Relaxed structures from a DFT study of the aqueous cleavage of the Si-Si bond of SiH2F-SiH3 (a cluster model of silicon) by HF2⁻; 3 further explicit waters

They can include metastable forms and fragments. Learned potentials proposed many of the starting structures.

The reactants' complex (3 F, 12 H, 3 O and 2 Si atoms, charge -1, singlet), relaxed in B3LYP-D4 in a continuum of water:
20
pbc="F F F"
F 3.588 -0.416 0.372
Si 1.987 -0.019 0.633
Si 1.859 2.245 0.036
F -2.178 -1.474 -2.272
F -1.644 -3.194 -0.866
O -0.438 0.414 1.044
O -1.755 0.906 -1.237
O -1.172 -2.246 1.65
H 1.295 -0.968 -0.264
H 1.835 -0.327 2.07
H 3.197 2.78 -0.339
H 0.949 2.422 -1.127
H 1.337 3.055 1.168
H -1.904 -2.359 -1.555
H -0.691 1.074 1.707
H -0.958 0.634 0.22
H -1.132 1.367 -1.82
H -1.905 0.021 -1.662
H -1.339 -2.606 0.753
H -0.928 -1.309 1.491

The products' complex (3 F, 12 H, 3 O and 2 Si atoms, charge -1, singlet), relaxed in B3LYP-D4 in a continuum of water:
20
pbc="F F F"
F 1.492 0.328 1.033
Si 0.663 1.415 1.981
Si 0.788 0.949 -2.134
F 1.873 2.603 1.683
F -0.56 0.172 2.263
O 1.13 -2.442 0.482
O -2.437 -0.413 0.411
O -1.242 -2.449 -0.995
H -0.361 2.241 1.304
H 0.98 1.401 3.427
H 0.488 1.224 -3.563
H -0.48 0.934 -1.37
H 1.463 -0.366 -2.028
H -1.704 -1.698 -0.544
H 1.245 -1.5 0.698
H 0.312 -2.467 -0.065
H -1.766 -0.181 1.092
H 1.676 2.017 -1.616
H -2.483 0.37 -0.16
H -1.079 -2.137 -1.898

An intermediate (3 F, 12 H, 3 O and 2 Si atoms, charge -1, singlet), relaxed in B3LYP-D4 in a continuum of water:
20
pbc="F F F"
F -0.928 2.217 -1.182
Si -0.221 0.688 -1.825
Si 1.867 1.112 -0.818
F -2.263 -2.007 2.957
F 0.465 -0.89 -2.413
O -0.998 1.675 1.476
O -0.341 -0.958 1.917
O 0.393 -2.505 -0.236
H -1.302 -0.071 -1.146
H -0.452 1.133 -3.223
H 1.948 2.403 -0.077
H 2.944 1.136 -1.851
H 2.236 0.033 0.142
H -0.294 -3.175 -0.373
H -1.017 1.98 0.542
H -0.362 2.258 1.917
H -0.546 -0.021 1.67
H -1.466 -1.566 2.511
H -0.084 -1.442 1.092
H 0.423 -2 -1.08

An intermediate (3 F, 12 H, 3 O and 2 Si atoms, charge -1, singlet), relaxed in B3LYP-D4 in a continuum of water:
20
pbc="F F F"
F -0.934 -2.539 -1.578
Si -1.587 -1.106 -1.177
Si 1.961 -1.499 0.177
F -3.06 -1.214 -1.839
F -2.667 1.256 -0.512
O 0.001 0.284 2.334
O -0.87 2.257 0.709
O 1.348 1.737 -0.753
H -0.802 -0.093 -1.879
H -1.697 -1.103 0.28
H 1.438 -2.846 0.656
H 3.365 -1.607 0.759
H 2.302 -1.91 -1.25
H -1.897 1.71 0.026
H 0.633 0.574 3.011
H 0.565 -0.147 1.635
H -0.084 2.205 0.101
H -0.627 1.6 1.417
H 1.435 0.805 -0.415
H 1.175 1.635 -1.702

An intermediate (3 F, 12 H, 3 O and 2 Si atoms, charge -1, singlet), relaxed in B3LYP-D4 in a continuum of water:
20
pbc="F F F"
F 1.023 -2.746 2.267
Si 0.425 -2.614 0.669
Si -0.387 2.532 1.373
F 1.811 -1.833 0.186
F -0.174 -2.476 -1.021
O -0.37 -0.158 -2.092
O -2.226 1.09 -0.937
O 1.782 0.731 -1.002
H 0.399 -4.081 0.499
H -0.686 -1.737 1.093
H -0.371 4.015 1.731
H -0.237 1.989 2.79
H 1.105 2.444 1.011
H 1.518 1.373 -0.31
H -1.172 0.337 -1.627
H 0.487 0.268 -1.715
H -1.736 1.567 -0.178
H -2.84 0.48 -0.494
H -0.355 -1.097 -1.732
H 2.005 -0.083 -0.51
